Relaxed structures from a DFT study of GaEt3 adsorbed on hydroxylated rutile SnO2(110), with 4.7 terminal OH and 4.7 bridging OH per nm²

They can include metastable forms and reference structures, such as a clean host or a free molecule. Learned potentials proposed many of the starting structures, and made any amorphous part.

A slab (C6GaH39O108Sn48), relaxed in r2SCAN+rVV10 with the first 90 atoms held:
202
Lattice="11.7086 0 0 4.0184 10.9974 0 0 0 36" pbc="T T F"
H 0.828 0.143 5.003
H 3.453 1.976 5.006
H 6.062 3.806 5
H 8.692 5.643 5.003
H 11.317 7.475 5.007
H 13.927 9.304 5.001
O 2.922 1.295 5.444
O 5.537 3.125 5.444
O 8.164 4.962 5.444
O 10.786 6.794 5.445
O 13.402 8.622 5.445
O 4.319 10.459 5.444
H 6.565 1.755 5.693
H 9.187 3.588 5.692
H 11.807 5.422 5.694
H 2.718 7.256 5.695
H 5.341 9.089 5.694
H 7.963 10.921 5.693
O 7.095 1.01 6.107
O 9.716 2.843 6.107
O 12.337 4.676 6.109
O 3.249 6.51 6.108
O 5.871 8.343 6.108
O 8.492 10.176 6.108
O 9.669 0.12 7.24
O 12.29 1.953 7.241
O 3.202 3.786 7.242
O 5.824 5.619 7.24
O 8.445 7.452 7.241
O 11.066 9.284 7.242
Sn 2.659 1.777 7.392
Sn 5.279 3.61 7.392
Sn 7.901 5.443 7.391
Sn 10.522 7.275 7.392
Sn 13.143 9.109 7.392
Sn 4.056 10.942 7.392
Sn 8.5 1.793 7.465
Sn 11.122 3.626 7.466
Sn 2.034 5.459 7.466
Sn 4.655 7.292 7.465
Sn 7.277 9.125 7.465
Sn 9.898 10.958 7.466
O 4.719 1.633 7.638
O 7.339 3.466 7.635
O 9.961 5.299 7.638
O 12.582 7.132 7.638
O 3.494 8.965 7.635
O 6.116 10.798 7.637
O 7.262 0.776 8.745
O 9.883 2.609 8.745
O 12.504 4.442 8.746
O 3.417 6.274 8.745
O 6.038 8.107 8.745
O 8.659 9.94 8.746
O 11.658 0.071 9.449
O 2.571 1.904 9.449
O 5.192 3.738 9.449
O 7.813 5.571 9.449
O 10.434 7.403 9.45
O 13.056 9.236 9.45
Sn 1.314 0.911 10.747
O 5.114 1.058 10.712
Sn 3.936 2.744 10.747
O 7.735 2.891 10.712
Sn 6.556 4.577 10.747
O 10.356 4.724 10.713
Sn 9.178 6.41 10.747
O 12.977 6.557 10.713
Sn 11.799 8.243 10.747
O 3.89 8.39 10.713
Sn 14.42 10.076 10.748
O 6.511 10.223 10.714
Sn 7.173 0.904 10.802
Sn 9.794 2.737 10.802
Sn 12.415 4.57 10.802
Sn 3.328 6.403 10.802
Sn 5.949 8.236 10.802
Sn 8.57 10.069 10.803
O 9.226 0.759 10.857
O 11.847 2.592 10.857
O 2.76 4.425 10.857
O 5.381 6.258 10.858
O 8.002 8.091 10.858
O 10.623 9.924 10.857
O 2.657 1.782 12.054
O 5.278 3.615 12.054
O 7.899 5.448 12.054
O 10.52 7.28 12.055
O 13.141 9.114 12.055
O 4.054 10.947 12.054
O 7.122 0.978 12.846
O 9.745 2.811 12.847
O 12.366 4.642 12.848
O 3.277 6.475 12.849
O 5.898 8.307 12.848
O 8.518 10.141 12.847
O 9.641 0.165 14.041
O 12.263 1.999 14.044
O 3.177 3.831 14.046
O 5.795 5.662 14.045
O 8.417 7.497 14.044
O 11.039 9.33 14.04
Sn 5.844 0.013 14.15
Sn 11.694 0.02 14.1
Sn 2.607 1.854 14.1
Sn 5.229 3.686 14.103
Sn 7.848 5.519 14.1
Sn 10.471 7.352 14.099
Sn 13.092 9.185 14.101
O 4.667 1.7 14.193
Sn 8.467 1.847 14.15
O 7.286 3.531 14.191
Sn 11.087 3.68 14.156
O 9.908 5.365 14.19
Sn 13.709 5.513 14.156
O 12.53 7.198 14.19
Sn 4.62 7.344 14.156
O 3.442 9.031 14.191
Sn 7.24 9.177 14.155
O 6.063 10.864 14.19
O 7.211 0.85 15.446
O 9.831 2.681 15.45
O 8.61 10.016 15.449
O 12.456 4.516 15.453
O 3.366 6.348 15.456
O 5.986 8.179 15.451
O 11.602 0.149 16.155
O 2.519 1.985 16.158
O 5.14 3.813 16.167
O 7.755 5.646 16.155
O 10.385 7.482 16.153
O 13.002 9.313 16.158
O 10.3 4.785 17.245
O 6.458 10.289 17.245
O 5.064 1.121 17.268
O 7.681 2.954 17.263
O 12.927 6.62 17.263
O 3.842 8.455 17.26
Sn 1.279 0.962 17.434
Sn 3.901 2.792 17.441
Sn 6.524 4.628 17.443
Sn 9.145 6.461 17.428
Sn 11.765 8.293 17.441
Sn 14.387 10.126 17.438
Sn 7.126 0.972 17.498
Sn 9.742 2.812 17.506
Sn 12.361 4.645 17.509
Sn 3.275 6.481 17.515
Sn 5.898 8.313 17.508
Sn 8.517 10.14 17.503
O 9.199 0.803 17.66
O 11.82 2.636 17.66
O 2.735 4.469 17.679
O 5.355 6.3 17.673
O 7.973 8.132 17.652
O 10.596 9.968 17.664
O 2.689 1.739 18.797
O 5.32 3.548 18.823
O 7.937 5.409 18.787
O 10.546 7.242 18.789
O 13.171 9.077 18.794
O 4.083 10.913 18.792
H 3.218 0.985 19.203
H 5.883 2.778 19.171
H 8.467 4.665 19.206
H 11.074 6.487 19.2
H 13.703 8.33 19.211
H 4.619 10.167 19.205
O 6.873 1.484 19.443
O 12.056 5.135 19.444
O 5.661 8.845 19.448
O 8.236 10.607 19.448
O 9.49 3.302 19.455
O 3.026 6.999 19.453
H 6.376 0.809 19.925
H 8.971 2.62 19.905
H 11.526 4.449 19.877
H 5.2 8.153 19.944
H 7.677 9.934 19.867
H 2.587 6.298 19.957
H 5.633 6.131 20.346
H 2.829 4.302 20.357
H 7.133 4.252 21.212
H 6.952 6.757 21.332
H 4.726 0.98 21.373
C 2.948 4.188 21.441
C 6.054 6.132 21.354
H 1.871 2.298 21.497
Ga 4.775 3.507 21.752
H 12.553 3.697 21.809
C 6.338 4.705 21.817
H 2.867 5.195 21.868
C 1.843 3.279 21.978
H 5.324 6.622 22.006
H 7.168 1.47 22.053
C 4.995 1.605 22.233
C 6.379 1.233 22.77
H 6.728 4.698 22.842
H 6.461 0.168 23.007
H 4.223 1.381 22.98
H 1.939 3.112 23.054
H 6.612 1.783 23.685

A slab (C6GaH39O108Sn48), relaxed in r2SCAN+rVV10 with the first 90 atoms held:
202
Lattice="11.7086 0 0 4.0184 10.9974 0 0 0 36" pbc="T T F"
H 0.828 0.143 5.003
H 3.453 1.976 5.006
H 6.062 3.806 5
H 8.692 5.643 5.003
H 11.317 7.475 5.007
H 13.927 9.304 5.001
O 2.922 1.295 5.444
O 5.537 3.125 5.444
O 8.164 4.962 5.444
O 10.786 6.794 5.445
O 13.402 8.622 5.445
O 4.319 10.459 5.444
H 6.565 1.755 5.693
H 9.187 3.588 5.692
H 11.807 5.422 5.694
H 2.718 7.256 5.695
H 5.341 9.089 5.694
H 7.963 10.921 5.693
O 7.095 1.01 6.107
O 9.716 2.843 6.107
O 12.337 4.676 6.109
O 3.249 6.51 6.108
O 5.871 8.343 6.108
O 8.492 10.176 6.108
O 9.669 0.12 7.24
O 12.29 1.953 7.241
O 3.202 3.786 7.242
O 5.824 5.619 7.24
O 8.445 7.452 7.241
O 11.066 9.284 7.242
Sn 2.659 1.777 7.392
Sn 5.279 3.61 7.392
Sn 7.901 5.443 7.391
Sn 10.522 7.275 7.392
Sn 13.143 9.109 7.392
Sn 4.056 10.942 7.392
Sn 8.5 1.793 7.465
Sn 11.122 3.626 7.466
Sn 2.034 5.459 7.466
Sn 4.655 7.292 7.465
Sn 7.277 9.125 7.465
Sn 9.898 10.958 7.466
O 4.719 1.633 7.638
O 7.339 3.466 7.635
O 9.961 5.299 7.638
O 12.582 7.132 7.638
O 3.494 8.965 7.635
O 6.116 10.798 7.637
O 7.262 0.776 8.745
O 9.883 2.609 8.745
O 12.504 4.442 8.746
O 3.417 6.274 8.745
O 6.038 8.107 8.745
O 8.659 9.94 8.746
O 11.658 0.071 9.449
O 2.571 1.904 9.449
O 5.192 3.738 9.449
O 7.813 5.571 9.449
O 10.434 7.403 9.45
O 13.056 9.236 9.45
Sn 1.314 0.911 10.747
O 5.114 1.058 10.712
Sn 3.936 2.744 10.747
O 7.735 2.891 10.712
Sn 6.556 4.577 10.747
O 10.356 4.724 10.713
Sn 9.178 6.41 10.747
O 12.977 6.557 10.713
Sn 11.799 8.243 10.747
O 3.89 8.39 10.713
Sn 14.42 10.076 10.748
O 6.511 10.223 10.714
Sn 7.173 0.904 10.802
Sn 9.794 2.737 10.802
Sn 12.415 4.57 10.802
Sn 3.328 6.403 10.802
Sn 5.949 8.236 10.802
Sn 8.57 10.069 10.803
O 9.226 0.759 10.857
O 11.847 2.592 10.857
O 2.76 4.425 10.857
O 5.381 6.258 10.858
O 8.002 8.091 10.858
O 10.623 9.924 10.857
O 2.657 1.782 12.054
O 5.278 3.615 12.054
O 7.899 5.448 12.054
O 10.52 7.28 12.055
O 13.141 9.114 12.055
O 4.054 10.947 12.054
O 7.12 0.972 12.852
O 9.754 2.812 12.856
O 12.371 4.639 12.861
O 3.288 6.473 12.865
O 5.901 8.298 12.866
O 8.516 10.13 12.859
Sn 5.841 0.009 14.136
Sn 11.697 0.013 14.098
O 9.64 0.167 14.083
Sn 2.61 1.848 14.097
Sn 8.47 1.846 14.12
O 12.259 1.998 14.102
Sn 5.233 3.68 14.102
O 3.18 3.827 14.106
Sn 7.853 5.512 14.1
O 5.799 5.659 14.11
Sn 10.476 7.346 14.096
O 8.42 7.493 14.113
Sn 13.097 9.181 14.098
O 11.041 9.332 14.098
O 4.67 1.695 14.233
O 7.29 3.525 14.231
Sn 11.09 3.68 14.155
O 9.912 5.36 14.231
Sn 13.715 5.513 14.151
O 12.534 7.197 14.241
Sn 4.623 7.343 14.175
O 3.444 9.028 14.232
Sn 7.237 9.173 14.162
O 6.063 10.862 14.236
O 7.205 0.889 15.466
O 9.786 2.701 15.487
O 12.446 4.527 15.481
O 3.356 6.343 15.495
O 5.989 8.191 15.499
O 8.604 10.045 15.481
O 11.594 0.145 16.191
O 2.54 1.959 16.194
O 5.185 3.764 16.216
O 7.793 5.575 16.206
O 10.404 7.453 16.191
O 13.009 9.325 16.196
O 3.842 8.443 17.317
Sn 1.282 0.945 17.449
O 10.304 4.778 17.396
Sn 9.142 6.47 17.449
O 12.929 6.598 17.408
Sn 11.785 8.278 17.444
O 6.483 10.29 17.369
Sn 7.146 0.924 17.471
O 5.106 1.138 17.456
Sn 3.891 2.799 17.462
Sn 9.763 2.784 17.51
Sn 6.52 4.634 17.488
Sn 12.374 4.62 17.508
Sn 3.294 6.469 17.538
Sn 5.905 8.304 17.549
Sn 8.528 10.128 17.509
Sn 14.404 10.108 17.47
O 11.819 2.611 17.692
O 7.688 2.916 17.654
O 5.365 6.294 17.71
O 7.986 8.137 17.727
O 10.608 9.945 17.698
O 9.193 0.794 17.834
O 2.727 4.464 17.776
O 2.664 1.765 18.859
O 5.237 3.647 18.901
O 7.911 5.472 18.879
O 10.538 7.27 18.863
O 13.175 9.065 18.861
O 4.096 10.897 18.857
H 4.637 10.139 19.244
H 3.179 1.03 19.275
H 8.443 4.771 19.305
H 11.039 6.559 19.315
H 13.706 8.324 19.267
H 5.709 2.946 19.378
O 11.961 4.825 19.55
O 3.124 6.996 19.519
O 5.612 8.761 19.515
O 8.37 10.626 19.524
O 9.79 3.335 19.633
O 6.622 0.901 19.749
H 10.657 3.862 19.675
H 5.743 0.39 19.774
H 4.996 8.099 19.867
H 7.963 9.911 20.03
H 8.477 0.097 20.139
H 12.702 4.507 20.078
H 2.816 6.259 20.055
H 10.817 9.258 20.445
H 12.352 2.131 20.565
C 7.54 0.271 20.673
H 7.107 3.546 21.206
C 11.031 9.971 21.24
H 10.634 0.447 21.267
Ga 9.419 2.609 21.327
H 7.701 0.982 21.496
C 12.21 1.876 21.616
H 10.124 10.136 21.825
H 1.251 1.119 21.859
C 10.796 1.346 21.871
H 11.791 9.538 21.893
C 7.866 3.588 21.995
H 8.175 4.64 22.033
H 12.432 2.762 22.218
H 10.653 1.065 22.918
H 6.937 2.105 23.301
C 7.292 3.138 23.336
H 6.444 3.758 23.634
H 8.035 3.196 24.135

A slab (C6GaH39O108Sn48), relaxed in r2SCAN+rVV10 with the first 90 atoms held:
202
Lattice="11.7086 0 0 4.0184 10.9974 0 0 0 36" pbc="T T F"
H 0.828 0.143 5.003
H 3.453 1.976 5.006
H 6.062 3.806 5
H 8.692 5.643 5.003
H 11.317 7.475 5.007
H 13.927 9.304 5.001
O 2.922 1.295 5.444
O 5.537 3.125 5.444
O 8.164 4.962 5.444
O 10.786 6.794 5.445
O 13.402 8.622 5.445
O 4.319 10.459 5.444
H 6.565 1.755 5.693
H 9.187 3.588 5.692
H 11.807 5.422 5.694
H 2.718 7.256 5.695
H 5.341 9.089 5.694
H 7.963 10.921 5.693
O 7.095 1.01 6.107
O 9.716 2.843 6.107
O 12.337 4.676 6.109
O 3.249 6.51 6.108
O 5.871 8.343 6.108
O 8.492 10.176 6.108
O 9.669 0.12 7.24
O 12.29 1.953 7.241
O 3.202 3.786 7.242
O 5.824 5.619 7.24
O 8.445 7.452 7.241
O 11.066 9.284 7.242
Sn 2.659 1.777 7.392
Sn 5.279 3.61 7.392
Sn 7.901 5.443 7.391
Sn 10.522 7.275 7.392
Sn 13.143 9.109 7.392
Sn 4.056 10.942 7.392
Sn 8.5 1.793 7.465
Sn 11.122 3.626 7.466
Sn 2.034 5.459 7.466
Sn 4.655 7.292 7.465
Sn 7.277 9.125 7.465
Sn 9.898 10.958 7.466
O 4.719 1.633 7.638
O 7.339 3.466 7.635
O 9.961 5.299 7.638
O 12.582 7.132 7.638
O 3.494 8.965 7.635
O 6.116 10.798 7.637
O 7.262 0.776 8.745
O 9.883 2.609 8.745
O 12.504 4.442 8.746
O 3.417 6.274 8.745
O 6.038 8.107 8.745
O 8.659 9.94 8.746
O 11.658 0.071 9.449
O 2.571 1.904 9.449
O 5.192 3.738 9.449
O 7.813 5.571 9.449
O 10.434 7.403 9.45
O 13.056 9.236 9.45
Sn 1.314 0.911 10.747
O 5.114 1.058 10.712
Sn 3.936 2.744 10.747
O 7.735 2.891 10.712
Sn 6.556 4.577 10.747
O 10.356 4.724 10.713
Sn 9.178 6.41 10.747
O 12.977 6.557 10.713
Sn 11.799 8.243 10.747
O 3.89 8.39 10.713
Sn 14.42 10.076 10.748
O 6.511 10.223 10.714
Sn 7.173 0.904 10.802
Sn 9.794 2.737 10.802
Sn 12.415 4.57 10.802
Sn 3.328 6.403 10.802
Sn 5.949 8.236 10.802
Sn 8.57 10.069 10.803
O 9.226 0.759 10.857
O 11.847 2.592 10.857
O 2.76 4.425 10.857
O 5.381 6.258 10.858
O 8.002 8.091 10.858
O 10.623 9.924 10.857
O 2.657 1.782 12.054
O 5.278 3.615 12.054
O 7.899 5.448 12.054
O 10.52 7.28 12.055
O 13.141 9.114 12.055
O 4.054 10.947 12.054
O 7.128 0.974 12.857
O 9.751 2.806 12.858
O 12.376 4.639 12.864
O 3.281 6.465 12.869
O 5.895 8.294 12.861
O 8.521 10.135 12.855
Sn 5.849 0.014 14.131
Sn 11.697 0.012 14.095
O 9.637 0.163 14.103
Sn 2.613 1.847 14.099
Sn 8.465 1.844 14.142
O 12.266 1.995 14.111
Sn 5.231 3.678 14.102
O 3.179 3.826 14.112
Sn 7.854 5.511 14.095
O 5.796 5.658 14.117
Sn 10.477 7.348 14.099
O 8.42 7.496 14.108
Sn 7.238 9.173 14.136
Sn 13.095 9.177 14.102
O 11.04 9.333 14.091
O 4.67 1.692 14.231
O 7.288 3.525 14.232
Sn 11.095 3.682 14.15
O 9.913 5.365 14.237
Sn 13.712 5.51 14.17
O 12.532 7.195 14.239
Sn 4.615 7.338 14.169
O 3.44 9.025 14.233
O 6.068 10.86 14.233
O 7.173 0.88 15.499
O 9.805 2.7 15.464
O 12.446 4.526 15.497
O 3.355 6.354 15.51
O 5.982 8.209 15.481
O 8.606 10.048 15.466
O 11.626 0.108 16.184
O 2.569 1.939 16.21
O 5.171 3.743 16.218
O 7.782 5.6 16.19
O 10.403 7.484 16.202
O 12.996 9.3 16.205
Sn 1.276 0.952 17.441
O 10.303 4.77 17.373
Sn 9.155 6.449 17.433
O 12.929 6.596 17.423
O 3.857 8.451 17.363
O 6.508 10.297 17.43
Sn 7.151 0.953 17.529
Sn 3.895 2.796 17.493
Sn 9.764 2.78 17.478
O 7.694 2.943 17.495
Sn 6.521 4.632 17.462
Sn 12.367 4.614 17.54
Sn 5.908 8.293 17.511
Sn 11.782 8.274 17.485
Sn 8.546 10.095 17.471
Sn 14.393 10.111 17.457
O 5.07 1.086 17.614
Sn 3.289 6.468 17.559
O 9.211 0.792 17.714
O 11.814 2.607 17.665
O 5.369 6.298 17.712
O 7.99 8.117 17.684
O 2.73 4.461 17.788
O 10.593 9.955 17.826
O 4.082 10.918 18.845
O 2.608 1.809 18.889
O 5.273 3.633 18.891
O 7.909 5.465 18.86
O 10.529 7.237 18.873
O 13.177 9.082 18.868
H 8.417 4.751 19.296
H 11.022 6.505 19.313
H 13.71 8.354 19.292
H 4.604 10.187 19.261
H 3.071 1.119 19.39
H 5.764 2.933 19.36
O 9.574 3.144 19.549
O 11.898 4.824 19.546
O 3.139 6.992 19.535
O 5.765 8.795 19.515
O 7.106 1.334 19.651
O 8.031 10.139 19.71
H 10.405 3.589 19.83
H 7.187 9.586 19.77
H 5.301 8.102 20.006
H 6.82 0.518 20.082
H 12.648 4.621 20.113
H 2.831 6.258 20.077
H 9.919 9.463 20.187
H 8.327 7.614 20.665
C 8.98 9.663 20.708
H 10.199 0.287 20.803
Ga 8.497 2.148 20.858
H 6.85 4.087 21.093
H 12.106 10.008 21.123
C 8.492 8.41 21.392
H 9.126 10.478 21.423
C 9.491 0.614 21.568
H 9.124 5.103 21.599
C 7.544 3.603 21.787
H 7.564 8.59 21.938
C 12.605 10.45 21.989
H 9.249 8.072 22.102
H 10.087 0.956 22.421
C 8.504 4.642 22.374
H 13.172 9.64 22.457
H 6.924 3.172 22.581
H 11.838 10.758 22.707
H 7.972 5.454 22.878
H 9.184 4.197 23.105

A slab (C6GaH39O108Sn48), relaxed in r2SCAN+rVV10 with the first 90 atoms held:
202
Lattice="11.7086 0 0 4.0184 10.9974 0 0 0 36" pbc="T T F"
H 0.828 0.143 5.003
H 3.453 1.976 5.006
H 6.062 3.806 5
H 8.692 5.643 5.003
H 11.317 7.475 5.007
H 13.927 9.304 5.001
O 2.922 1.295 5.444
O 5.537 3.125 5.444
O 8.164 4.962 5.444
O 10.786 6.794 5.445
O 13.402 8.622 5.445
O 4.319 10.459 5.444
H 6.565 1.755 5.693
H 9.187 3.588 5.692
H 11.807 5.422 5.694
H 2.718 7.256 5.695
H 5.341 9.089 5.694
H 7.963 10.921 5.693
O 7.095 1.01 6.107
O 9.716 2.843 6.107
O 12.337 4.676 6.109
O 3.249 6.51 6.108
O 5.871 8.343 6.108
O 8.492 10.176 6.108
O 9.669 0.12 7.24
O 12.29 1.953 7.241
O 3.202 3.786 7.242
O 5.824 5.619 7.24
O 8.445 7.452 7.241
O 11.066 9.284 7.242
Sn 2.659 1.777 7.392
Sn 5.279 3.61 7.392
Sn 7.901 5.443 7.391
Sn 10.522 7.275 7.392
Sn 13.143 9.109 7.392
Sn 4.056 10.942 7.392
Sn 8.5 1.793 7.465
Sn 11.122 3.626 7.466
Sn 2.034 5.459 7.466
Sn 4.655 7.292 7.465
Sn 7.277 9.125 7.465
Sn 9.898 10.958 7.466
O 4.719 1.633 7.638
O 7.339 3.466 7.635
O 9.961 5.299 7.638
O 12.582 7.132 7.638
O 3.494 8.965 7.635
O 6.116 10.798 7.637
O 7.262 0.776 8.745
O 9.883 2.609 8.745
O 12.504 4.442 8.746
O 3.417 6.274 8.745
O 6.038 8.107 8.745
O 8.659 9.94 8.746
O 11.658 0.071 9.449
O 2.571 1.904 9.449
O 5.192 3.738 9.449
O 7.813 5.571 9.449
O 10.434 7.403 9.45
O 13.056 9.236 9.45
Sn 1.314 0.911 10.747
O 5.114 1.058 10.712
Sn 3.936 2.744 10.747
O 7.735 2.891 10.712
Sn 6.556 4.577 10.747
O 10.356 4.724 10.713
Sn 9.178 6.41 10.747
O 12.977 6.557 10.713
Sn 11.799 8.243 10.747
O 3.89 8.39 10.713
Sn 14.42 10.076 10.748
O 6.511 10.223 10.714
Sn 7.173 0.904 10.802
Sn 9.794 2.737 10.802
Sn 12.415 4.57 10.802
Sn 3.328 6.403 10.802
Sn 5.949 8.236 10.802
Sn 8.57 10.069 10.803
O 9.226 0.759 10.857
O 11.847 2.592 10.857
O 2.76 4.425 10.857
O 5.381 6.258 10.858
O 8.002 8.091 10.858
O 10.623 9.924 10.857
O 2.657 1.782 12.054
O 5.278 3.615 12.054
O 7.899 5.448 12.054
O 10.52 7.28 12.055
O 13.141 9.114 12.055
O 4.054 10.947 12.054
O 7.126 0.966 12.854
O 9.754 2.804 12.858
O 12.375 4.635 12.86
O 3.294 6.467 12.866
O 5.904 8.292 12.869
O 8.519 10.125 12.86
Sn 5.842 0.005 14.137
Sn 11.7 0.008 14.097
O 9.643 0.168 14.098
Sn 2.613 1.842 14.094
Sn 8.471 1.847 14.129
O 12.261 1.995 14.108
Sn 5.235 3.678 14.096
Sn 11.091 3.675 14.145
O 3.179 3.825 14.116
Sn 7.857 5.508 14.102
Sn 13.717 5.513 14.149
O 5.803 5.658 14.128
Sn 10.478 7.34 14.101
O 8.424 7.488 14.125
Sn 13.099 9.179 14.097
O 11.041 9.325 14.113
O 4.672 1.693 14.227
O 7.292 3.524 14.222
O 9.915 5.356 14.23
O 12.534 7.194 14.237
Sn 4.624 7.342 14.181
O 3.444 9.025 14.224
Sn 7.239 9.169 14.165
O 6.065 10.858 14.231
O 7.206 0.886 15.463
O 9.784 2.736 15.5
O 12.422 4.545 15.479
O 3.338 6.356 15.502
O 5.988 8.192 15.504
O 8.606 10.038 15.483
O 11.605 0.124 16.188
O 2.547 1.941 16.188
O 5.199 3.752 16.202
O 7.832 5.547 16.22
O 10.421 7.407 16.212
O 13.024 9.293 16.194
O 3.844 8.435 17.328
Sn 1.29 0.929 17.443
O 5.108 1.123 17.435
Sn 3.91 2.78 17.438
Sn 11.79 8.277 17.449
O 6.493 10.282 17.38
Sn 7.148 0.928 17.468
Sn 9.772 2.775 17.526
Sn 6.52 4.624 17.48
Sn 12.399 4.587 17.495
Sn 3.294 6.463 17.549
Sn 9.146 6.459 17.482
O 12.906 6.569 17.483
Sn 8.538 10.114 17.514
Sn 14.408 10.1 17.467
O 11.828 2.596 17.64
O 7.695 2.916 17.613
O 10.338 4.776 17.631
Sn 5.906 8.297 17.556
O 2.754 4.449 17.71
O 5.366 6.287 17.696
O 7.985 8.124 17.722
O 10.619 9.947 17.675
O 9.194 0.778 17.797
O 2.662 1.784 18.859
O 5.241 3.634 18.881
O 7.876 5.469 18.895
O 10.488 7.369 18.884
O 13.177 9.065 18.864
O 4.094 10.902 18.852
H 3.175 1.057 19.289
H 13.717 8.326 19.266
H 4.628 10.149 19.255
H 5.713 2.95 19.382
H 8.344 4.775 19.387
H 10.936 6.742 19.47
O 3.105 6.964 19.528
O 5.617 8.758 19.517
O 8.403 10.629 19.521
O 12.452 4.517 19.638
O 6.639 0.964 19.7
O 9.739 2.979 19.659
H 5.789 0.411 19.755
H 1.54 3.984 19.782
H 5.025 8.09 19.895
H 9.543 2.099 20.007
H 2.65 6.266 20.013
H 8.014 9.918 20.046
H 8.51 0.227 20.16
C 7.588 0.474 20.69
H 10.895 9.442 20.697
Ga 11.089 3.798 20.857
H 9.566 5.887 20.919
H 10.667 0.636 21.149
H 1.07 1.932 21.139
H 7.774 1.298 21.385
H 11.928 6.773 21.409
C 11.091 10.248 21.406
C 10.234 5.395 21.633
C 11.953 2.281 21.769
H 10.176 10.465 21.96
C 11.013 1.111 22.072
H 11.849 9.904 22.113
C 11.253 6.397 22.185
H 9.579 5.052 22.442
H 11.511 0.327 22.648
H 10.136 1.424 22.648
H 10.77 7.266 22.639
H 12.405 2.649 22.696
H 11.889 5.941 22.949
